Relaxed structures from a DFT study of a regular As-As bond near the interface of Al2O3 on As-terminated In0.5Ga0.5As(001)

They can include metastable forms and reference structures, such as a clean host or a free molecule. Learned potentials proposed many of the starting structures, and made any amorphous part.

A reaction's end (Al58As56FGa24H5In24O81), relaxed in r2SCAN:
249
Lattice="11.849 0 0 0 11.7451 0 -0.5169 -0.4714 31.2563" pbc="T T T"
As 0.924 0.733 0.226
As 7.957 2.081 0.242
As 4.141 4.716 0.213
As 8.115 7.736 0.264
As 10.647 4.832 0.406
H 5.25 5.738 0.413
As 0.668 6.499 0.499
As 3.466 9.348 0.642
As 9.6 9.697 0.644
In 11.803 2.753 1.568
In 5.792 8.719 1.561
Ga 2.646 11.465 1.604
Ga 8.526 0.004 1.746
In 5.725 2.937 1.682
Ga 2.622 5.715 1.908
Ga 9.004 5.934 1.863
In 11.691 8.606 1.886
As 4.107 1.3 3.006
As 10.085 1.383 3.114
As 7.388 4.412 3.113
As 4.186 7.19 3.189
As 7.255 10.172 3.212
As 1.42 4.11 3.3
As 1.392 10.13 3.303
As 10.138 7.28 3.515
Ga 8.69 2.827 4.576
In 5.654 11.663 4.638
Ga 2.853 2.716 4.672
In 5.718 5.712 4.693
Ga 2.805 8.64 4.674
In 11.587 11.613 4.67
In 11.721 5.638 4.777
Ga 8.655 8.745 4.765
As 1.429 1.284 6.123
As 7.323 1.357 6.077
As 4.121 10.155 6.14
As 4.175 4.191 6.161
As 10.025 4.222 6.158
As 1.456 7.181 6.164
As 7.295 7.218 6.16
As 10.042 10.169 6.203
Ga 8.667 -0.099 7.59
In 5.771 2.765 7.65
In 11.682 2.765 7.586
Ga 2.801 5.695 7.586
Ga 8.679 5.742 7.604
In 11.668 8.646 7.619
In 5.716 8.697 7.622
Ga 2.76 11.584 7.633
As 10.064 1.316 9.047
As 1.415 4.263 9.047
As 4.147 7.163 9.045
As 4.147 1.303 9.108
As 7.335 4.282 9.101
As 10.046 7.191 9.092
As 1.411 10.111 9.106
As 7.321 10.173 9.066
In 11.636 -0.152 10.541
Ga 2.786 2.825 10.522
Ga 8.736 2.796 10.503
In 11.637 5.679 10.54
Ga 2.791 8.596 10.518
Ga 8.662 8.691 10.534
In 5.757 -0.147 10.601
In 5.711 5.739 10.574
As 1.381 1.388 11.943
As 7.375 1.392 12.005
As 10.075 4.185 12.033
As 1.417 7.125 11.98
As 7.307 7.212 12.025
As 4.191 10.02 11.98
As 10.019 10.155 12.013
As 4.134 4.262 12.065
Ga 2.789 -0.152 13.228
Ga 8.644 5.657 13.411
In 11.624 8.593 13.363
Ga 8.718 -0.044 13.498
In 5.84 2.874 13.527
Ga 2.728 5.696 13.543
In -0.159 2.774 13.576
In 5.757 8.631 13.618
As 1.323 10.245 14.623
As 4.209 1.204 14.683
As 10.067 7.053 14.797
As 4.023 7.175 15.05
As 7.424 10.229 14.955
As 10.115 1.349 15.132
As 1.423 4.187 15.134
As 7.292 4.423 15.088
Ga 8.931 8.679 16.232
Ga 2.694 8.96 16.155
Ga 2.912 2.476 16.292
In 5.609 -0.198 16.403
Ga 8.671 2.916 16.48
In 11.563 5.714 16.49
In -0.164 11.39 16.459
In 5.465 5.714 16.744
H 5.992 8.835 17.123
As 0.755 7.94 17.433
As 6.999 7.759 17.468
As 2.05 0.516 17.732
H 8.44 0.309 17.751
As 7.327 1.339 17.815
As 4.565 3.433 17.759
As 10.671 9.418 17.878
As 3.707 10.402 17.873
As 10.016 4.487 18.253
H 1.184 7.735 18.87
F 4.633 6.468 19.006
Al 3.034 3.929 19.472
O 9.673 -0.245 19.718
O 1.429 4.646 19.773
O 6.994 5.939 19.841
O 0.045 1.936 19.89
Al -0.132 3.732 19.868
Al 7.001 7.866 19.92
Al 8.719 5.743 19.994
Al 1.606 1.013 20.079
O 6.948 9.669 20.103
Al 7.48 1.763 20.266
O 4.603 0.335 20.364
O 8.865 7.532 20.384
Al 10.439 1.06 20.486
O 9.169 2.342 20.516
O 2.761 2.401 20.519
Al 5.356 5.872 20.547
Al 8.39 10.674 20.476
O 6.073 2.782 20.706
Al 4.49 1.946 20.807
O 3.796 4.963 20.762
Al 5.728 10.859 20.762
O 7.224 0.169 21.031
Al 2.163 5.796 21.094
O 5.562 7.58 21.132
O 1.161 -0.146 21.271
O 2.695 7.476 21.44
O 11.192 3.816 21.603
O 8.825 4.988 21.616
O 0.398 6.398 21.589
Al 9.884 8.258 21.679
O -0.271 8.894 21.85
O 9.157 9.885 21.863
Al 9.348 3.335 22.015
Al 4.212 8.301 22.037
O 4.782 10.038 22.067
O 10.537 0.769 22.268
O 6.251 5.191 22.331
Al 6.152 3.427 22.42
Al 1.123 7.851 22.384
Al 0.67 10.398 22.382
O 4.373 2.663 22.513
O 7.777 2.586 22.596
O 1.934 4.781 22.588
Al 0.147 5.019 22.635
Al 2.731 3.275 22.88
Al 7.876 5.919 22.877
O 9.266 7.188 22.982
O 1.962 9.402 23.034
Al 9.74 10.868 23.211
Al 11.425 1.879 23.341
O 1.279 2.398 23.349
Al 4.799 10.987 23.619
O 5.898 0.759 23.732
O 10.092 3.015 23.681
O 4.115 7.732 23.747
O 11.416 10.74 23.814
O 8.483 0.053 23.998
Al 7.474 1.514 23.978
O 3.548 0.524 24.148
O 1.242 7.309 24.093
O 7.088 7.082 24.245
O 6.112 3.176 24.283
O 11.423 5.195 24.324
Al 4.656 1.951 24.434
O 8.301 4.877 24.365
O 6.15 10.038 24.403
O 9.06 9.459 24.521
Al 8.797 7.73 24.618
Al 2.597 8.574 24.57
O 3.242 3.318 24.667
Al 5.406 7.197 24.805
Al 9.933 4.324 24.897
O 3.778 9.975 24.876
O -0.062 1.413 25.033
Al 7.737 10.484 24.977
Al 6.679 4.643 25.094
Al 1.511 2.377 25.25
O 5.12 5.495 25.291
Al 0.818 6.093 25.321
Al -0.139 -0.287 25.399
Al 3.028 -0.294 25.694
O 7.906 1.685 25.783
Al 3.619 4.636 25.844
O 1.355 10.746 25.934
O 2.474 5.903 25.953
O 9.567 6.983 25.957
Al 5.341 9.862 26.017
O 2.46 1.301 26.311
O 4.955 1.978 26.263
O 0.976 3.684 26.259
O 5.344 8.105 26.338
O 2.24 8.441 26.328
O 9.858 3.474 26.442
O 10.305 0.025 26.48
Al 9.542 1.675 26.575
O 7.135 10.28 26.616
O 6.827 4.098 26.744
Al 6.573 2.334 26.759
O 0.298 6.711 26.908
O 4.427 11.121 26.9
Al 10.588 7.55 27.242
O 11.15 9.249 27.27
Al 1.141 9.555 27.343
Al 3.515 2.04 27.549
O 3.521 3.859 27.473
Al 2.147 6.983 27.484
Al 1.108 3.66 27.996
Al 10.63 10.824 27.994
Al 5.216 7.623 28.065
Al 9.699 3.709 28.291
Al 6.765 4.847 28.342
O 3.843 6.528 28.256
Al 7.702 10.023 28.28
O 9.392 1.931 28.352
O 6.913 2.022 28.424
O 6.598 6.581 28.433
O 8.407 8.465 28.387
O 0.472 11.134 28.373
O 1.861 2.138 28.637
O 11.355 4.105 28.693
O 1.687 5.3 28.71
O 1.775 8.448 28.668
O 9.063 11.115 28.742
Al 4.76 11.222 28.666
O 8.472 4.91 28.76
O 10.345 6.759 28.837
O 4.709 9.161 28.8
O 4.467 1.342 28.913
Al 3.628 4.896 28.993
O 6.555 11.174 29.033
Al 8.445 6.857 29.1
Al 8.019 0.813 29.207
O 5.44 4.1 29.223
O 2.981 11.043 29.198
Al 1.555 0.462 29.355
Al -0.084 5.736 29.35
Al 3.061 9.278 29.592
Al 5.689 2.358 29.703
H 9.511 9.425 30.473

A reaction's end (Al58As56FGa24H5In24O81), relaxed in r2SCAN:
249
Lattice="11.849 0 0 0 11.7451 0 -0.5169 -0.4714 31.2563" pbc="T T T"
As 0.896 0.684 0.22
As 8.002 2.032 0.192
As 4.177 4.734 0.249
As 8.134 7.756 0.241
As 10.686 4.875 0.448
H 5.285 5.761 0.422
As 0.713 6.534 0.543
As 3.464 9.335 0.646
As 9.634 9.702 0.612
In -0.019 2.752 1.539
In 5.811 8.739 1.531
In 5.778 2.934 1.648
Ga 2.661 11.467 1.586
Ga 8.558 0.007 1.714
Ga 2.663 5.734 1.927
Ga 9.025 5.963 1.871
In 11.717 8.644 1.89
As 4.143 1.31 2.977
As 10.115 1.39 3.091
As 7.422 4.417 3.094
As 4.227 7.213 3.185
As 7.289 10.18 3.185
As 1.451 4.108 3.283
As 1.43 10.149 3.309
As 10.165 7.311 3.513
In 5.694 -0.067 4.606
Ga 2.896 2.727 4.647
Ga 8.731 2.84 4.552
In 5.757 5.725 4.67
In 11.756 5.652 4.746
Ga 2.85 8.657 4.666
In 11.623 11.642 4.652
Ga 8.686 8.774 4.755
As 1.472 1.302 6.103
As 7.364 1.373 6.05
As 4.214 4.208 6.137
As 10.064 4.238 6.134
As 1.497 7.191 6.139
As 7.331 7.234 6.137
As 4.174 10.17 6.122
As 10.083 10.198 6.185
Ga 8.72 -0.063 7.569
In -0.121 2.79 7.558
In 5.815 2.785 7.616
Ga 2.843 5.711 7.562
Ga 8.717 5.761 7.569
In -0.127 8.675 7.581
In 5.774 8.72 7.606
Ga 2.812 11.602 7.598
As 10.12 1.345 9.036
As 1.46 4.278 9.025
As 4.199 7.181 9.018
As 10.088 7.224 9.036
As 7.381 10.21 9.043
As 4.194 1.32 9.067
As 7.384 4.294 9.072
As 1.467 10.139 9.073
In -0.131 -0.11 10.518
Ga 2.832 2.823 10.484
Ga 8.782 2.821 10.488
In 5.754 5.742 10.539
In 11.658 5.707 10.475
Ga 2.857 8.633 10.478
Ga 8.748 8.742 10.49
In 5.815 -0.104 10.564
As 1.449 7.152 11.885
As 7.374 7.253 11.937
As 4.26 10.067 11.945
As 1.453 1.411 11.954
As 7.423 1.418 12.001
As 4.185 4.239 12.018
As 10.125 4.221 12.003
As 10.117 10.19 11.995
Ga 2.894 -0.114 13.243
Ga 8.702 5.737 13.332
In -0.067 8.669 13.337
Ga 2.714 5.671 13.405
Ga 8.821 0.006 13.468
In 5.867 2.873 13.54
In 5.845 8.655 13.533
In -0.114 2.815 13.559
As 10.177 7.087 14.733
As 1.456 10.299 14.674
As 4.274 1.219 14.767
As 4.035 7.171 14.799
As 7.53 10.227 14.92
As 7.362 4.51 15.022
As 10.142 1.416 15.118
As 1.465 4.241 15.094
Ga 9.337 8.946 16.017
Ga 2.871 8.922 16.107
Ga 2.872 2.502 16.345
In 5.77 -0.198 16.422
In -0.023 -0.173 16.48
Ga 8.736 3.051 16.475
In 5.408 5.704 16.458
In -0.209 5.785 16.485
H 7.258 8.455 16.91
As 0.911 7.992 17.398
As 2.155 0.558 17.68
As 4.565 3.579 17.706
As 6.101 7.923 17.749
H 8.558 0.533 17.819
As 7.375 1.486 17.774
As 4.433 9.755 17.835
As 10.832 9.472 17.861
As 9.988 4.623 18.236
F 8.478 10.273 18.74
H 1.303 7.768 18.843
Al 2.994 3.981 19.402
O 1.402 4.731 19.735
O -0.014 2.076 19.812
Al 1.531 1.101 19.933
Al -0.173 3.863 19.862
O 6.82 5.865 19.857
Al 8.577 5.693 20.029
Al 6.832 7.812 20.076
Al 7.4 1.772 20.215
O 4.478 0.322 20.41
O 9.066 2.398 20.449
O 2.733 2.458 20.395
O 6.737 9.527 20.405
Al 8.286 10.505 20.416
O 8.68 7.459 20.492
Al 10.463 1.28 20.575
O 3.774 5.135 20.581
O 9.847 11.431 20.698
O 7.156 0.134 20.844
O 5.99 2.739 20.777
Al 5.61 10.834 20.765
Al 4.376 1.93 20.858
Al 5.421 5.675 20.915
O 0.987 -0.036 21.138
Al 2.102 5.832 21.082
O 5.378 7.425 21.182
O 2.592 7.524 21.421
O 11.151 3.898 21.596
O 8.68 4.897 21.624
O 0.362 6.408 21.612
Al 9.727 8.233 21.814
O 11.452 8.897 21.819
O 8.87 9.74 22.016
Al 9.337 3.272 22.095
Al 4.098 8.302 22.053
O 4.643 10.026 22.081
Al 0.586 10.447 22.233
O 10.395 1.373 22.373
O 6.172 5.059 22.427
Al 1.024 7.905 22.361
O 4.249 2.67 22.54
Al 6.119 3.265 22.521
O 1.919 4.755 22.551
Al 9.708 11.274 22.575
O 7.769 2.498 22.673
Al 0.105 5.054 22.679
Al 7.832 5.837 22.93
O 1.858 9.479 22.971
Al 2.665 3.29 23.069
O 9.254 7.04 23.074
O 11.262 10.982 23.511
Al 11.313 2.191 23.588
O 1.208 2.424 23.574
Al 4.767 10.971 23.614
O 5.863 0.757 23.694
O 10.052 3.377 23.811
O 4.022 7.714 23.753
O 8.515 -0.103 23.869
Al 7.506 1.342 23.982
O 1.206 7.405 24.078
O 3.519 0.519 24.182
O 6.988 7.058 24.208
O 6.005 3.153 24.337
O 8.158 4.897 24.441
O -0.343 5.274 24.384
O 6.146 10.023 24.361
Al 4.626 1.913 24.513
Al 2.526 8.64 24.537
Al 8.721 7.496 24.731
O 3.226 3.299 24.788
Al 5.325 7.191 24.812
O 3.747 9.967 24.846
Al 7.823 10.301 24.894
O 9.047 9.13 24.966
Al 9.869 4.688 25.11
Al -0.321 -0.335 25.212
O -0.323 1.488 25.217
Al 6.574 4.6 25.151
Al 0.818 6.226 25.325
Al 1.433 2.326 25.426
O 5.053 5.499 25.353
Al 2.96 -0.347 25.685
O 7.969 1.646 25.718
O 1.21 10.718 25.765
Al 3.571 4.631 25.937
O 9.613 6.521 25.938
O 2.424 5.897 25.983
Al 5.367 9.867 25.993
O 4.967 1.884 26.313
O 5.319 8.105 26.342
O 2.202 8.452 26.308
O 10.204 -0.115 26.395
O 2.422 1.219 26.386
O 0.949 3.614 26.42
Al 9.687 1.683 26.453
O 9.823 3.544 26.487
O 7.111 10.299 26.557
Al 6.621 2.252 26.725
O 6.773 4.03 26.778
O 0.271 6.728 26.932
O 4.371 11.047 26.901
Al 10.493 7.469 27.26
O 11.111 9.157 27.26
Al 1.072 9.525 27.29
O 3.532 3.809 27.532
Al 2.104 6.987 27.506
Al 3.529 1.978 27.598
Al 10.612 10.761 27.901
Al 1.073 3.588 28.134
Al 5.177 7.582 28.06
O 8.476 8.325 28.18
Al 7.735 9.922 28.169
O 9.453 1.833 28.269
Al 9.676 3.639 28.295
O 3.8 6.486 28.261
O 0.462 11.088 28.3
O 6.957 1.926 28.389
Al 6.735 4.786 28.37
O 6.56 6.531 28.445
O 1.883 2.077 28.713
O 1.743 8.436 28.651
O 9.08 10.992 28.721
Al 4.768 11.134 28.66
O 11.316 4.022 28.804
O 8.438 4.84 28.798
O 1.653 5.235 28.789
O 4.678 9.105 28.823
O 4.499 1.257 28.935
O 10.32 6.672 28.863
Al 3.59 4.86 29.035
O 6.581 11.05 28.993
Al 8.065 0.709 29.133
Al 8.43 6.784 29.095
O 2.968 11.001 29.205
Al 1.534 0.386 29.345
O 5.45 4.011 29.27
Al -0.126 5.666 29.428
Al 3.024 9.245 29.586
Al 5.746 2.267 29.674
H 9.556 9.42 30.443

A reaction's end (Al58As56FGa24H5In24O81), relaxed in r2SCAN:
249
Lattice="11.849 0 0 0 11.7451 0 -0.5169 -0.4714 31.2563" pbc="T T T"
As 0.9 0.697 0.202
As 7.986 2.024 0.189
As 4.173 4.74 0.244
As 8.128 7.764 0.227
As 10.691 4.889 0.437
H 5.284 5.765 0.41
As 0.72 6.549 0.541
As 3.455 9.342 0.632
As 9.625 9.71 0.609
In -0.021 2.76 1.533
In 5.798 8.747 1.532
Ga 2.654 11.476 1.579
Ga 8.548 0.014 1.721
In 5.768 2.946 1.656
Ga 2.662 5.745 1.931
Ga 9.021 5.976 1.859
In 11.709 8.657 1.89
As 4.129 1.322 2.979
As 10.107 1.405 3.09
As 7.418 4.432 3.092
As 4.218 7.229 3.194
As 7.274 10.192 3.185
As 1.44 4.123 3.282
As 1.421 10.167 3.308
As 10.155 7.322 3.508
In 5.68 -0.052 4.612
Ga 8.723 2.856 4.559
Ga 2.883 2.746 4.651
In 5.754 5.741 4.676
Ga 2.836 8.678 4.677
In 11.614 11.661 4.659
In 11.746 5.668 4.751
Ga 8.674 8.787 4.752
As 1.454 1.332 6.11
As 7.345 1.393 6.057
As 4.197 4.233 6.139
As 10.051 4.262 6.142
As 1.475 7.216 6.15
As 7.322 7.257 6.143
As 4.155 10.197 6.135
As 10.061 10.219 6.184
Ga 2.791 -0.107 7.612
Ga 8.696 -0.05 7.579
In 5.793 2.808 7.623
In 11.714 2.821 7.575
Ga 2.828 5.738 7.573
Ga 8.705 5.787 7.585
In 5.758 8.741 7.613
In 11.691 8.7 7.593
As 10.096 1.369 9.035
As 1.443 4.316 9.046
As 4.182 7.209 9.029
As 4.161 1.368 9.09
As 7.357 4.325 9.075
As 10.067 7.25 9.065
As 1.434 10.175 9.073
As 7.353 10.23 9.064
In -0.159 -0.074 10.531
Ga 2.806 2.877 10.531
Ga 8.759 2.85 10.479
In 11.663 5.757 10.513
Ga 2.828 8.673 10.473
Ga 8.706 8.752 10.524
In 5.776 -0.073 10.573
In 5.73 5.764 10.559
As 1.464 7.209 11.924
As 4.19 10.12 11.947
As 1.414 1.452 11.984
As 7.387 1.46 11.986
As 10.104 4.25 11.991
As 7.324 7.264 11.985
As 10.09 10.215 11.996
As 4.155 4.306 12.082
Ga 2.846 -0.067 13.291
Ga 8.75 0.012 13.438
Ga 8.686 5.731 13.353
In -0.079 8.725 13.351
Ga 2.728 5.781 13.508
In 5.748 8.702 13.532
In -0.143 2.879 13.58
In 5.833 2.883 13.557
As 10.193 7.108 14.679
As 1.374 10.378 14.738
As 4.228 1.258 14.81
As 7.436 10.252 14.848
As 7.33 4.511 15.043
As 3.966 7.332 14.986
As 10.078 1.447 15.072
As 1.424 4.337 15.124
Ga 9.073 8.757 16.029
Ga 2.868 2.648 16.342
Ga 2.642 9.029 16.313
In 5.64 11.434 16.439
In -0.121 -0.069 16.505
Ga 8.669 2.987 16.46
In 11.552 5.84 16.513
In 5.525 5.914 16.529
As 7.322 7.76 17.534
As 0.624 8.112 17.553
F 7.056 9.597 17.638
As 2.073 0.725 17.653
As 4.612 3.692 17.693
H 8.486 0.358 17.842
As 7.332 1.369 17.77
As 10.553 9.649 17.801
H 4.972 8.576 17.91
As 4.168 9.889 18.065
As 9.963 4.57 18.238
H 0.995 7.913 19.006
Al 2.998 3.969 19.382
O 1.401 4.718 19.724
O -0.039 2.052 19.836
O 6.857 5.824 19.821
Al 1.529 1.111 19.947
Al -0.174 3.84 19.857
Al 8.619 5.649 20.037
Al 6.941 7.737 19.989
Al 7.38 1.73 20.196
O 6.826 9.496 20.212
O 4.393 0.336 20.431
O 2.718 2.48 20.44
O 9.052 2.34 20.46
Al 5.478 10.753 20.525
Al 10.445 1.219 20.558
O 3.786 5.122 20.577
O 8.721 7.403 20.585
Al 8.194 10.494 20.679
O 9.733 11.385 20.678
O 7.043 0.088 20.819
O 6.001 2.728 20.765
Al 4.375 1.945 20.862
Al 5.445 5.658 20.872
O 0.943 -0.063 21.111
Al 2.113 5.817 21.059
O 5.427 7.426 21.073
O 2.611 7.507 21.389
O 11.156 3.874 21.601
O 8.691 4.865 21.634
O 0.365 6.4 21.595
O 11.463 8.888 21.828
Al 9.765 8.191 21.869
Al 4.139 8.262 21.992
O 4.699 9.976 21.989
Al 9.337 3.245 22.09
O 8.876 9.7 22.135
Al 0.615 10.426 22.238
Al 1.05 7.886 22.342
O 10.432 1.289 22.358
O 6.19 5.06 22.401
O 4.282 2.675 22.54
Al 6.14 3.262 22.508
O 1.934 4.766 22.541
Al 9.759 11.259 22.646
O 7.778 2.469 22.667
Al 0.119 5.043 22.663
Al 7.857 5.824 22.933
O 1.889 9.457 22.949
Al 2.687 3.294 23.03
O 9.307 6.997 23.119
O 1.235 2.426 23.521
Al 4.807 10.947 23.537
O 11.3 10.935 23.537
Al 11.347 2.164 23.552
O 5.882 0.733 23.694
O 4.063 7.688 23.7
O 10.058 3.317 23.803
O 8.531 -0.105 23.884
Al 7.508 1.34 23.997
O 3.535 0.494 24.128
O 1.234 7.379 24.054
O 7.017 7.04 24.195
O 6.032 3.13 24.326
O 6.172 9.989 24.312
O 8.175 4.867 24.438
O -0.335 5.245 24.368
Al 4.636 1.891 24.486
Al 2.562 8.612 24.509
O 3.236 3.286 24.762
Al 5.348 7.167 24.785
Al 8.742 7.469 24.756
O 3.779 9.948 24.793
Al 7.834 10.273 24.879
O 9.062 9.107 24.982
Al 9.887 4.649 25.1
Al -0.271 -0.332 25.227
O -0.247 1.464 25.171
Al 6.593 4.573 25.151
O 5.073 5.478 25.331
Al 0.837 6.197 25.303
Al 1.464 2.322 25.385
Al 2.99 -0.362 25.643
O 7.964 1.628 25.734
O 1.249 10.697 25.759
Al 3.588 4.612 25.918
Al 5.375 9.849 25.945
O 2.447 5.883 25.959
O 9.628 6.488 25.952
O 2.446 1.206 26.343
O 4.97 1.869 26.291
O 5.33 8.087 26.311
O 2.236 8.435 26.282
O 10.24 -0.099 26.395
O 0.969 3.606 26.388
Al 9.662 1.666 26.48
O 9.836 3.513 26.485
O 7.11 10.283 26.53
Al 6.613 2.235 26.733
O 6.778 4.012 26.78
O 0.295 6.718 26.903
O 4.384 11.023 26.865
Al 10.522 7.45 27.25
O 11.13 9.144 27.239
Al 1.098 9.511 27.269
O 3.543 3.795 27.514
Al 2.123 6.973 27.481
Al 3.529 1.964 27.575
Al 10.625 10.743 27.894
Al 5.186 7.57 28.035
Al 1.081 3.579 28.104
Al 7.739 9.911 28.145
O 3.812 6.471 28.24
O 8.483 8.317 28.165
O 9.443 1.827 28.286
Al 9.682 3.629 28.3
O 0.473 11.071 28.286
O 6.952 1.913 28.394
Al 6.74 4.776 28.37
O 6.568 6.521 28.427
O 1.76 8.421 28.626
Al 4.773 11.117 28.628
O 1.887 2.062 28.677
O 9.082 10.983 28.695
O 11.328 4.009 28.79
O 8.446 4.834 28.791
O 1.662 5.221 28.772
O 4.686 9.092 28.799
O 4.5 1.242 28.91
O 10.339 6.662 28.853
Al 3.597 4.847 29.022
O 6.585 11.038 28.969
Al 8.056 0.69 29.139
Al 8.442 6.779 29.083
O 2.975 10.987 29.176
Al 1.543 0.375 29.326
O 5.45 4.001 29.264
Al -0.116 5.647 29.435
Al 3.034 9.233 29.57
Al 5.735 2.254 29.673
H 9.546 9.438 30.441

A reaction's end (Al58As56FGa24H5In24O81), relaxed in r2SCAN:
249
Lattice="11.849 0 0 0 11.7451 0 -0.5169 -0.4714 31.2563" pbc="T T T"
As 0.915 0.731 0.218
As 4.133 4.705 0.209
As 7.954 2.079 0.255
As 8.104 7.733 0.255
As 10.627 4.813 0.399
H 5.24 5.724 0.427
As 0.65 6.482 0.506
As 3.453 9.341 0.639
As 9.586 9.691 0.647
In 11.784 2.74 1.57
In 5.773 8.709 1.566
Ga 2.626 11.454 1.605
In 5.706 2.922 1.69
Ga 8.51 -0.007 1.754
Ga 2.606 5.698 1.907
Ga 8.985 5.922 1.854
In 11.67 8.591 1.892
As 4.082 1.288 3.009
As 10.067 1.371 3.117
As 7.366 4.404 3.111
As 4.162 7.176 3.186
As 7.234 10.162 3.212
As 1.398 4.098 3.299
As 1.369 10.119 3.302
As 10.11 7.265 3.514
Ga 8.664 2.815 4.576
In 5.627 11.647 4.641
Ga 2.825 2.703 4.676
In 5.69 5.697 4.692
Ga 2.777 8.624 4.673
In 11.561 11.597 4.675
In 11.694 5.623 4.777
Ga 8.625 8.729 4.768
As 1.397 1.273 6.124
As 7.293 1.346 6.073
As 4.089 10.138 6.138
As 4.144 4.181 6.161
As 9.994 4.21 6.156
As 1.424 7.17 6.161
As 7.257 7.208 6.16
As 10.009 10.157 6.202
Ga 8.631 -0.112 7.591
In 5.737 2.749 7.649
In 11.644 2.75 7.589
Ga 2.765 5.683 7.588
Ga 8.64 5.728 7.599
In 11.631 8.631 7.619
In 5.673 8.679 7.631
Ga 2.726 11.567 7.63
As 10.025 1.302 9.049
As 1.375 4.252 9.043
As 4.109 1.288 9.1
As 7.298 4.271 9.096
As 4.097 7.15 9.058
As 10.002 7.178 9.083
As 1.373 10.099 9.1
As 7.279 10.162 9.063
Ga 2.744 2.805 10.513
Ga 8.694 2.785 10.503
In 11.591 5.669 10.531
Ga 2.731 8.585 10.534
Ga 8.616 8.676 10.53
In 11.601 11.577 10.54
In 5.668 5.718 10.574
In 5.711 11.584 10.6
As 1.339 1.377 11.943
As 7.328 1.383 11.999
As 10.043 4.169 12.03
As 1.335 7.122 11.991
As 7.256 7.201 12.017
As 4.139 10.015 11.981
As 9.977 10.141 11.999
As 4.081 4.239 12.057
Ga 2.742 -0.159 13.239
Ga 8.613 5.654 13.388
In 11.531 8.575 13.403
Ga 8.672 -0.064 13.48
In 5.768 2.836 13.526
Ga 2.666 5.678 13.52
In -0.189 2.764 13.586
In 5.693 8.614 13.62
As 1.253 10.243 14.625
As 4.174 1.162 14.721
As 9.952 7.049 14.844
As 7.411 10.179 14.922
As 7.279 4.378 15.047
As 3.969 7.124 15.011
As 10.079 1.327 15.122
As 1.394 4.166 15.149
Ga 2.635 8.919 16.102
Ga 2.902 2.453 16.335
Ga 8.724 8.573 16.368
In 5.621 11.434 16.37
Ga 8.653 2.892 16.47
In 11.508 5.701 16.464
In -0.228 11.367 16.489
In 5.595 5.762 16.657
As 0.659 7.938 17.424
As 6.585 8.033 17.465
H 8.425 0.289 17.738
As 4.583 3.496 17.747
As 2.017 0.476 17.76
As 7.298 1.306 17.786
As 3.714 10.34 17.823
As 10.572 9.392 17.887
As 9.982 4.478 18.255
H 3.635 8.085 18.591
F 3.574 7.147 18.734
H 1.059 7.716 18.865
Al 3.047 3.985 19.427
O 9.665 -0.219 19.73
O 1.44 4.688 19.75
O 6.886 5.922 19.831
Al 6.931 7.886 19.842
O 0.059 1.966 19.91
Al -0.128 3.765 19.855
Al 8.64 5.744 19.956
Al 1.626 1.049 20.095
Al 7.505 1.761 20.208
O 6.941 9.68 20.156
O 4.616 0.379 20.345
O 8.794 7.515 20.396
Al 10.45 1.078 20.488
O 9.174 2.354 20.526
O 2.781 2.469 20.517
Al 8.388 10.683 20.486
O 3.857 5.139 20.602
Al 4.525 2.009 20.735
O 6.137 2.814 20.715
Al 5.731 10.897 20.757
Al 5.489 5.798 20.882
O 7.231 0.198 21.029
Al 2.172 5.872 21.029
O 5.478 7.567 21.085
O 1.194 -0.1 21.307
O 2.669 7.541 21.445
O 11.194 3.864 21.589
O 8.777 4.989 21.594
O 0.412 6.418 21.591
Al 9.879 8.259 21.649
O -0.271 8.917 21.847
O 9.162 9.887 21.865
Al 9.366 3.353 22.014
Al 4.178 8.348 22.033
O 4.778 10.07 22.06
O 10.555 0.771 22.269
O 6.265 5.168 22.41
Al 1.112 7.874 22.397
Al 0.682 10.421 22.384
O 4.408 2.704 22.476
Al 6.196 3.366 22.457
O 2.011 4.807 22.51
Al 0.209 5.02 22.623
O 7.822 2.597 22.654
Al 2.758 3.283 22.852
Al 7.951 5.928 22.911
O 9.323 7.185 22.987
O 1.967 9.425 23.049
Al 9.76 10.868 23.209
Al 11.45 1.881 23.335
O 1.286 2.458 23.337
Al 4.815 11.009 23.617
O 5.917 0.781 23.736
O 10.132 3.028 23.676
O 4.138 7.748 23.738
O 11.43 10.745 23.822
O 8.508 0.05 24.011
Al 7.506 1.504 24.005
O 3.565 0.546 24.147
O 1.259 7.324 24.099
O 7.122 7.097 24.225
O 6.122 3.185 24.307
O -0.377 5.193 24.316
O 8.337 4.883 24.384
O 6.167 10.053 24.397
Al 4.673 1.965 24.455
O 9.084 9.464 24.524
Al 8.841 7.741 24.619
Al 2.612 8.591 24.575
O 3.268 3.334 24.652
Al 5.434 7.216 24.797
Al 9.982 4.321 24.903
O 3.796 9.993 24.872
O -0.012 1.411 25.015
Al 7.756 10.479 24.978
Al 6.707 4.647 25.111
Al 1.535 2.396 25.242
O 5.152 5.513 25.288
Al 0.84 6.107 25.325
Al -0.115 -0.278 25.402
Al 3.045 -0.278 25.695
O 7.921 1.683 25.805
Al 3.645 4.65 25.841
O 2.497 5.914 25.949
O 1.378 10.755 25.937
O 9.6 6.987 25.957
Al 5.357 9.876 26.015
O 2.482 1.319 26.307
O 4.971 1.985 26.276
O 0.996 3.695 26.26
O 5.365 8.117 26.331
O 2.266 8.452 26.332
O 10.337 0.049 26.489
O 9.883 3.474 26.45
Al 9.553 1.683 26.601
O 7.151 10.283 26.614
Al 6.587 2.339 26.779
O 6.844 4.102 26.757
O 0.321 6.725 26.91
O 4.443 11.132 26.9
Al 10.609 7.563 27.249
O 11.169 9.263 27.27
Al 1.163 9.567 27.347
O 3.542 3.872 27.47
Al 2.168 6.993 27.487
Al 3.528 2.052 27.558
Al 1.126 3.671 27.997
Al 10.653 10.837 28.002
Al 5.233 7.634 28.061
Al 9.717 3.719 28.31
O 3.862 6.538 28.254
Al 7.722 10.03 28.279
O 9.405 1.943 28.372
O 6.927 2.033 28.443
Al 6.781 4.858 28.352
O 6.616 6.593 28.423
O 8.435 8.473 28.377
O 0.497 11.142 28.373
O 1.879 2.148 28.638
O -0.473 4.117 28.695
O 1.705 5.313 28.708
O 1.793 8.457 28.668
O 9.08 11.126 28.74
Al 4.777 11.231 28.668
O 8.489 4.926 28.76
O 10.365 6.769 28.84
O 4.724 9.17 28.798
O 4.482 1.352 28.918
Al 3.645 4.906 28.995
O 6.572 11.179 29.03
Al 8.463 6.867 29.102
Al 8.029 0.818 29.224
O 5.453 4.113 29.231
O 3 11.052 29.203
Al 1.573 0.471 29.363
Al -0.064 5.747 29.355
Al 3.077 9.286 29.597
Al 5.697 2.37 29.72
H 9.503 9.426 30.477
